Relaxed structures from a DFT study of Be on Ga's site at the perfect screw dislocation in GaP (F-43m)

They can include metastable forms and reference structures, such as a clean host or a free molecule. Learned potentials proposed many of the starting structures, and made any amorphous part.

The defect in the dipole's cell (BeGa287P288), relaxed in r2SCAN:
576
Lattice="20.4179 -18.8984 1.9269 19.8643 18.8984 -1.9277 0 0 15.4207" pbc="T T T"
Ga 28.946 9.833 -0.939
P 13.307 8.99 -0.714
P 26.705 9.094 -0.73
Ga 13.303 6.633 -0.643
Ga 15.53 9.792 -0.572
Ga 24.449 13.032 -0.575
P 17.795 5.889 -0.481
P 24.485 5.939 -0.544
Ga 20.018 6.695 -0.466
P 20.007 9.057 -0.509
Ga 22.232 9.862 -0.548
P 15.529 12.15 -0.54
P 22.223 12.225 -0.489
Ga 17.747 12.957 -0.455
Ga 17.825 3.531 -0.339
P 17.727 15.316 -0.314
Ga 19.937 16.135 -0.286
Ga 15.79 0.367 -0.039
Ga 39.15 0.383 0.022
P 19.871 18.491 -0.03
Ga 5.563 0.46 0.097
Ga 28.893 0.477 0.204
P 24.726 -3.51 0.372
Ga 13.576 -2.842 0.37
Ga 26.97 -2.713 0.435
P 5.475 2.808 0.37
Ga 34.574 3.455 0.409
P 32.358 2.607 0.564
Ga 7.699 3.561 0.609
Ga 11.349 -6.054 0.743
P 11.394 -3.734 0.662
P 7.7 5.932 0.711
P 29.228 -6.657 0.802
Ga 30.081 6.678 0.864
P 9.937 9.048 0.947
P 30.083 9.044 0.941
Ga 9.931 6.682 1.028
P 9.089 -6.703 1.071
Ga 31.436 -5.832 1.14
P 31.373 -3.447 1.128
Ga 27.842 3.652 1.232
P 27.829 5.988 1.161
Ga 12.174 9.804 1.162
Ga 25.591 9.879 1.237
P 12.237 2.682 1.296
P 14.437 5.861 1.327
P 25.59 12.248 1.307
Ga 16.662 6.659 1.424
Ga 23.367 6.723 1.393
P 16.654 9.02 1.373
P 23.36 9.086 1.364
Ga 18.878 9.824 1.42
Ga 14.396 12.939 1.373
P 4.553 -3.501 1.518
Ga 33.613 -2.825 1.51
Ga 6.765 -2.663 1.451
P 10.302 -0.551 1.504
P 25.633 2.791 1.517
Ga 14.452 3.498 1.472
P 21.142 5.917 1.468
P 18.868 12.185 1.467
Ga 21.088 12.992 1.462
P 18.95 2.742 1.624
Ga 21.166 3.555 1.607
P 21.056 15.352 1.615
P 33.522 -0.465 1.825
Ga 12.44 0.357 1.847
Ga 25.598 0.418 1.831
P 23.413 -0.381 1.913
Ga 2.196 0.42 1.925
Ga 19.031 0.387 1.902
Ga 35.759 0.351 1.924
P 16.824 -0.432 1.951
P 6.685 -0.323 2.005
P 19.223 -16.158 2.202
Ga 21.436 -15.338 2.217
P 21.345 -3.546 2.202
Ga 16.888 -2.791 2.192
Ga 23.566 -2.73 2.237
P 14.674 -3.604 2.316
P 35.726 2.702 2.291
Ga 4.359 3.587 2.31
P 21.415 -12.977 2.351
Ga 16.932 -12.256 2.395
Ga 23.637 -12.171 2.424
P 16.93 -9.889 2.446
Ga 19.155 -9.08 2.398
P 19.148 -6.716 2.35
Ga 14.683 -5.965 2.445
Ga 21.371 -5.906 2.355
P 14.706 -13.067 2.489
P 23.637 -9.807 2.453
P 25.868 -6.636 2.509
P 28.133 -3.481 2.521
Ga 10.196 -2.8 2.5
Ga 25.863 -8.996 2.581
P 8.824 2.889 2.623
Ga 31.221 3.484 2.616
Ga 12.457 -9.112 2.652
P 12.461 -6.754 2.667
Ga 28.11 -5.851 2.678
P 31.221 5.859 2.722
Ga 28.9 0.546 2.825
Ga 8.742 0.567 2.896
Ga 28.951 9.85 2.918
P 11.077 5.877 3.022
P 32.591 -6.738 3.063
Ga 7.963 -5.864 3.058
P 28.97 2.87 3.118
Ga 11.076 3.505 3.121
Ga 26.715 6.728 3.139
P 13.294 9.026 3.141
P 26.713 9.093 3.137
P 7.986 -3.486 3.219
Ga 30.371 -2.813 3.184
Ga 13.304 6.66 3.213
P 24.487 5.944 3.314
P 20.004 9.05 3.345
Ga 15.525 9.803 3.283
Ga 22.23 9.855 3.307
P 15.517 12.163 3.315
Ga 24.447 13.023 3.274
P 34.799 -3.602 3.417
Ga 24.51 3.582 3.435
P 17.789 5.878 3.374
Ga 20.012 6.688 3.387
P 22.222 12.217 3.364
Ga 17.739 12.965 3.401
Ga 37.012 -2.794 3.549
Ga 3.404 -2.726 3.503
P 15.589 2.705 3.458
Ga 17.812 3.516 3.518
P 17.708 15.326 3.543
P 22.293 2.774 3.551
Ga 19.923 16.14 3.573
P 26.838 -0.326 3.743
P 3.264 -0.378 3.835
P 20.153 -0.406 3.849
P 36.96 -0.436 3.793
Ga 15.63 0.358 3.821
Ga 22.347 0.418 3.823
Ga 39.164 0.384 3.845
P 19.843 18.497 3.839
P 13.383 -0.456 3.92
Ga 32.58 0.346 3.893
Ga 5.444 0.428 3.918
P 22.564 -16.123 4.122
P 18.013 -3.58 4.131
Ga 20.227 -2.762 4.104
Ga 18.082 -15.384 4.158
P 24.702 -3.497 4.229
Ga 13.525 -2.808 4.224
P 30.447 -0.567 4.232
P 5.485 2.799 4.228
P 18.065 -13.02 4.302
Ga 20.288 -12.208 4.287
P 20.282 -9.844 4.328
P 22.503 -6.672 4.307
Ga 18.032 -5.941 4.273
Ga 26.92 -2.667 4.295
Ga 34.591 3.49 4.279
P 24.759 -12.952 4.357
Ga 15.813 -9.111 4.39
Ga 22.509 -9.036 4.365
P 15.812 -6.749 4.357
Ga 24.731 -5.862 4.394
Ga 13.589 -12.274 4.46
Ga 26.983 -12.162 4.528
P 13.591 -9.914 4.531
P 26.984 -9.804 4.532
P 11.279 -3.509 4.498
P 32.378 2.675 4.45
Ga 7.688 3.676 4.505
Ga 11.3 -5.906 4.591
P 7.683 6.006 4.581
P 29.23 -6.694 4.669
Ga 30.077 6.665 4.712
Ga 29.221 -9.052 4.753
P 30.08 9.034 4.789
P 9.94 9.053 4.809
P 9.081 -6.678 4.932
Ga 9.935 6.691 4.885
Ga 31.493 -6.044 4.998
P 27.845 5.919 5.03
P 31.529 -3.728 5.07
Ga 27.851 3.544 5.131
Ga 12.176 9.798 5.056
Ga 25.581 9.883 5.09
P 12.224 2.635 5.18
P 14.429 5.846 5.179
Ga 23.362 6.718 5.249
P 16.652 9.017 5.223
P 23.355 9.081 5.22
P 25.575 12.243 5.165
Ga 14.4 12.932 5.245
Ga 6.784 -2.7 5.279
Ga 14.444 3.476 5.335
P 21.139 5.917 5.323
Ga 16.657 6.653 5.278
Ga 18.878 9.824 5.273
P 18.87 12.187 5.318
Ga 21.093 12.996 5.314
P 4.559 -3.515 5.367
Ga 33.711 -2.848 5.372
P 25.622 2.801 5.375
Ga 8.714 0.525 5.514
P 18.949 2.741 5.474
Ga 21.165 3.557 5.458
P 21.063 15.358 5.463
P 33.778 -0.49 5.699
P 16.82 -0.44 5.747
Ga 19.017 0.385 5.726
Ga 25.718 0.452 5.653
P 6.577 -0.373 5.793
P 23.495 -0.366 5.765
Ga 2.186 0.42 5.812
Ga 35.927 0.358 5.785
Ga 12.351 0.321 5.916
Ga 16.881 -2.795 6.032
P 19.223 -16.16 6.051
Ga 21.436 -15.344 6.067
P 14.668 -3.612 6.139
P 21.352 -3.538 6.067
Ga 23.57 -2.717 6.108
P 35.756 2.702 6.14
P 21.417 -12.982 6.204
P 19.153 -6.709 6.211
Ga 21.377 -5.9 6.215
Ga 4.356 3.587 6.15
Ga 16.94 -12.243 6.253
Ga 23.639 -12.174 6.279
P 16.936 -9.879 6.307
P 23.633 -9.813 6.307
Ga 19.16 -9.073 6.257
Ga 14.681 -5.973 6.285
P 14.716 -13.044 6.356
Ga 25.862 -9.019 6.433
P 25.856 -6.657 6.36
P 28.09 -3.511 6.354
P 8.819 2.765 6.413
Ga 12.453 -9.117 6.474
P 12.453 -6.755 6.463
Ga 28.089 -5.873 6.53
P 30.429 -0.573 6.541
Ga 31.184 3.496 6.502
Ga 10.195 -2.894 6.567
P 31.207 5.867 6.583
Ga 28.946 9.833 6.77
Ga 7.944 -5.877 6.926
Ga 30.343 -2.896 6.891
P 10.289 -0.569 6.909
P 11.064 5.87 6.874
P 32.591 -6.745 6.993
P 28.966 2.755 7.043
Ga 11.037 3.504 6.951
Ga 26.706 6.738 6.968
P 13.304 8.993 7.001
P 26.706 9.093 6.98
P 7.947 -3.513 7.105
Ga 13.302 6.634 7.069
Ga 15.53 9.791 7.14
Ga 24.45 13.031 7.135
P 17.795 5.889 7.229
P 24.485 5.939 7.167
Ga 20.018 6.695 7.244
P 20.007 9.057 7.201
Ga 22.233 9.862 7.162
P 15.527 12.15 7.174
P 22.223 12.225 7.22
P 34.801 -3.61 7.318
P 15.614 2.711 7.318
Ga 24.504 3.576 7.308
Ga 17.746 12.958 7.257
Ga 37.011 -2.797 7.426
Ga 3.416 -2.718 7.353
P 22.284 2.774 7.404
Ga 17.826 3.531 7.371
P 17.721 15.316 7.402
Ga 19.933 16.134 7.426
Ga 32.49 0.308 7.541
P 3.345 -0.367 7.694
P 20.127 -0.402 7.693
P 26.727 -0.376 7.67
P 36.956 -0.442 7.713
Ga 15.79 0.368 7.671
Ga 22.338 0.416 7.65
Ga 39.15 0.383 7.734
P 19.869 18.49 7.682
P 13.64 -0.484 7.757
Ga 5.562 0.46 7.807
P 22.557 -16.121 7.981
Ga 18.099 -15.373 8.014
P 17.997 -3.573 7.984
Ga 20.214 -2.758 7.958
Ga 28.869 0.514 7.959
Ga 20.294 -12.206 8.14
Ga 18.023 -5.936 8.128
P 24.71 -3.512 8.09
Ga 13.576 -2.841 8.08
P 5.474 2.807 8.081
Ga 34.585 3.465 8.119
P 18.074 -13.014 8.156
P 24.761 -12.95 8.216
P 20.286 -9.844 8.183
Ga 15.804 -9.104 8.247
Ga 22.511 -9.037 8.222
P 15.799 -6.74 8.213
P 22.504 -6.676 8.164
Ga 26.94 -2.703 8.194
Ga 13.577 -12.257 8.319
Ga 24.731 -5.872 8.254
P 32.366 2.626 8.275
Ga 7.698 3.56 8.32
Ga 26.98 -12.142 8.413
P 13.573 -9.886 8.387
P 26.985 -9.787 8.402
P 11.394 -3.734 8.372
P 7.7 5.931 8.423
P 29.222 -6.67 8.525
Ga 11.349 -6.054 8.453
Ga 29.227 -9.037 8.614
Ga 30.081 6.68 8.575
Ga 9.931 6.68 8.741
P 9.937 9.045 8.663
P 30.083 9.045 8.652
P 9.089 -6.703 8.781
Ga 31.443 -5.895 8.871
P 27.828 5.997 8.875
Ga 12.173 9.803 8.885
Ga 25.591 9.879 8.947
P 31.411 -3.507 8.974
P 12.237 2.682 9.007
Ga 27.837 3.664 8.95
P 14.437 5.861 9.038
P 25.59 12.248 9.017
Ga 16.662 6.659 9.134
Ga 23.367 6.723 9.103
P 16.655 9.019 9.083
P 23.36 9.086 9.074
Ga 18.878 9.824 9.13
Ga 14.397 12.938 9.087
P 4.553 -3.501 9.228
Ga 33.657 -2.813 9.239
Ga 6.765 -2.663 9.161
P 10.302 -0.551 9.214
P 25.632 2.791 9.231
Ga 14.452 3.498 9.182
P 21.143 5.917 9.178
P 18.868 12.185 9.178
Ga 21.089 12.992 9.172
P 18.95 2.742 9.334
Ga 21.166 3.555 9.318
P 21.056 15.351 9.325
P 33.516 -0.461 9.544
P 23.413 -0.382 9.625
Ga 2.195 0.42 9.636
Ga 12.44 0.356 9.557
Ga 19.031 0.387 9.612
Ga 25.599 0.416 9.55
Ga 35.761 0.353 9.64
P 16.824 -0.432 9.661
P 6.685 -0.324 9.715
P 19.224 -16.158 9.912
Ga 21.437 -15.338 9.928
P 21.345 -3.545 9.916
Ga 16.888 -2.791 9.903
P 14.674 -3.603 10.027
Ga 23.565 -2.73 9.964
P 35.727 2.703 10.002
Ga 4.359 3.588 10.021
P 21.415 -12.977 10.062
Ga 16.935 -12.252 10.105
Ga 23.638 -12.17 10.135
Ga 19.157 -9.078 10.109
P 19.149 -6.715 10.061
Ga 21.371 -5.905 10.068
P 14.709 -13.061 10.199
P 16.932 -9.887 10.157
P 23.637 -9.807 10.164
P 25.868 -6.635 10.223
Ga 14.683 -5.964 10.155
P 28.135 -3.477 10.249
Ga 10.196 -2.801 10.21
Ga 25.863 -8.995 10.295
P 8.824 2.888 10.333
Ga 31.222 3.489 10.335
Ga 12.458 -9.111 10.363
P 12.461 -6.754 10.378
Ga 28.11 -5.849 10.403
P 31.222 5.862 10.433
Ga 8.742 0.567 10.606
Ga 28.894 0.551 10.585
Ga 28.951 9.85 10.629
P 11.077 5.876 10.734
P 32.59 -6.739 10.802
Ga 7.963 -5.865 10.768
P 28.969 2.878 10.832
Ga 11.076 3.504 10.832
P 26.712 9.095 10.849
P 7.986 -3.486 10.929
Ga 13.305 6.658 10.925
Ga 26.713 6.732 10.853
P 13.295 9.024 10.857
Ga 30.356 -2.813 11.009
P 24.486 5.945 11.024
Ga 15.526 9.803 10.994
Ga 22.23 9.855 11.017
P 15.519 12.162 11.027
Ga 24.448 13.023 10.984
Ga 24.509 3.583 11.147
P 17.789 5.878 11.084
Ga 20.012 6.688 11.097
P 20.005 9.05 11.055
P 22.222 12.217 11.074
Ga 17.739 12.965 11.112
P 34.791 -3.605 11.155
Ga 3.404 -2.726 11.213
P 15.589 2.704 11.168
Ga 17.812 3.516 11.228
Ga 37.005 -2.795 11.271
P 22.292 2.775 11.262
P 17.712 15.325 11.256
Ga 19.924 16.141 11.284
P 3.264 -0.379 11.545
P 36.958 -0.437 11.508
P 26.833 -0.342 11.459
Ga 15.63 0.358 11.531
Ga 22.347 0.418 11.535
P 19.844 18.497 11.549
P 13.383 -0.457 11.63
P 20.153 -0.406 11.56
Ga 32.57 0.34 11.626
Ga 5.444 0.428 11.629
Ga 39.162 0.384 11.557
P 22.563 -16.123 11.833
P 18.012 -3.58 11.842
Ga 20.226 -2.762 11.816
Ga 18.084 -15.384 11.869
P 24.718 -3.493 11.945
Ga 13.525 -2.808 11.934
P 5.486 2.8 11.938
P 18.065 -13.02 12.012
Ga 20.288 -12.207 11.998
P 20.284 -9.844 12.038
P 22.505 -6.67 12.018
Ga 18.032 -5.941 11.984
P 30.44 -0.565 11.989
Ga 34.591 3.489 11.991
P 24.759 -12.951 12.068
Ga 15.814 -9.111 12.101
Ga 22.51 -9.033 12.076
P 15.812 -6.749 12.068
Ga 24.732 -5.856 12.112
Ga 26.954 -2.686 12.069
Ga 13.59 -12.272 12.171
Ga 26.982 -12.16 12.24
P 13.591 -9.912 12.242
P 26.985 -9.803 12.244
P 11.279 -3.509 12.208
P 32.379 2.674 12.163
Ga 7.688 3.677 12.216
Ga 11.3 -5.906 12.302
P 7.684 6.007 12.291
P 29.232 -6.689 12.384
Ga 30.076 6.665 12.425
Ga 29.219 -9.044 12.467
P 30.08 9.034 12.5
P 9.94 9.056 12.519
P 9.081 -6.677 12.643
Ga 9.935 6.695 12.595
Ga 31.485 -5.994 12.725
P 27.844 5.92 12.742
Ga 27.85 3.546 12.847
Ga 12.175 9.809 12.767
Ga 25.58 9.885 12.802
P 31.452 -3.693 12.921
P 12.224 2.634 12.891
P 14.43 5.844 12.889
P 16.653 9.016 12.933
P 23.355 9.082 12.93
P 25.575 12.244 12.876
Ga 6.785 -2.7 12.989
Ga 14.445 3.474 13.046
P 21.138 5.918 13.033
Ga 16.657 6.652 12.989
Ga 23.361 6.719 12.959
Ga 18.878 9.823 12.983
P 18.871 12.186 13.028
Ga 14.396 12.936 12.954
Ga 21.094 12.996 13.024
P 4.56 -3.515 13.076
Ga 33.656 -2.861 13.1
P 25.621 2.801 13.085
Ga 8.715 0.525 13.225
P 18.949 2.741 13.185
Ga 21.164 3.558 13.168
P 21.067 15.358 13.172
P 33.775 -0.499 13.419
Ga 19.017 0.385 13.436
Ga 25.718 0.451 13.366
P 6.577 -0.373 13.502
P 16.82 -0.44 13.457
P 23.495 -0.367 13.476
Ga 2.187 0.42 13.522
Ga 35.919 0.355 13.499
Ga 12.351 0.321 13.627
Ga 16.879 -2.795 13.742
P 19.223 -16.16 13.762
Ga 21.437 -15.343 13.778
P 14.667 -3.612 13.85
P 21.353 -3.537 13.777
Ga 23.574 -2.72 13.817
P 21.418 -12.981 13.915
P 19.153 -6.709 13.921
Ga 21.377 -5.899 13.925
P 35.753 2.699 13.853
Ga 4.356 3.588 13.86
Ga 16.94 -12.243 13.964
Ga 23.64 -12.17 13.99
P 16.936 -9.879 14.017
P 23.638 -9.808 14.017
Ga 19.16 -9.073 13.967
Ga 14.68 -5.973 13.996
P 14.716 -13.045 14.066
Ga 25.867 -9.006 14.143
P 25.871 -6.643 14.069
P 28.214 -3.461 14.063
P 8.82 2.765 14.123
Ga 12.453 -9.117 14.185
P 12.453 -6.755 14.174
Ga 28.099 -5.814 14.234
Ga 31.183 3.491 14.215
Ga 10.195 -2.894 14.278
P 30.431 -0.723 14.293
P 31.207 5.864 14.294
Ga 7.944 -5.877 14.637
Be 30.339 -2.88 14.567
P 10.289 -0.569 14.619
P 11.064 5.871 14.583
P 32.588 -6.738 14.705
P 28.971 2.736 14.746
Ga 11.037 3.504 14.661
Ga 26.706 6.738 14.68
P 7.947 -3.513 14.816
P 34.8 -3.609 15.027
P 15.614 2.711 15.029
Ga 24.503 3.577 15.017
Ga 37.005 -2.798 15.135
Ga 3.418 -2.717 15.062
P 22.284 2.774 15.114
Ga 32.447 0.269 15.249
P 3.346 -0.367 15.404
P 20.126 -0.402 15.402
P 26.728 -0.376 15.378
P 36.958 -0.443 15.422
Ga 22.337 0.416 15.358
P 13.64 -0.484 15.467
P 22.557 -16.12 15.691
Ga 18.096 -15.375 15.725
P 17.996 -3.574 15.694
Ga 20.213 -2.759 15.666
Ga 18.022 -5.936 15.838
P 18.073 -13.015 15.867
P 24.762 -12.949 15.926
Ga 20.293 -12.206 15.851
P 20.287 -9.845 15.893
Ga 22.511 -9.037 15.93
P 15.798 -6.741 15.924
P 22.505 -6.676 15.873
Ga 13.576 -12.259 16.03
Ga 15.804 -9.105 15.957
Ga 24.733 -5.869 15.957
Ga 26.981 -12.138 16.122
P 13.572 -9.888 16.097
P 26.988 -9.783 16.11
Ga 29.227 -9.022 16.319
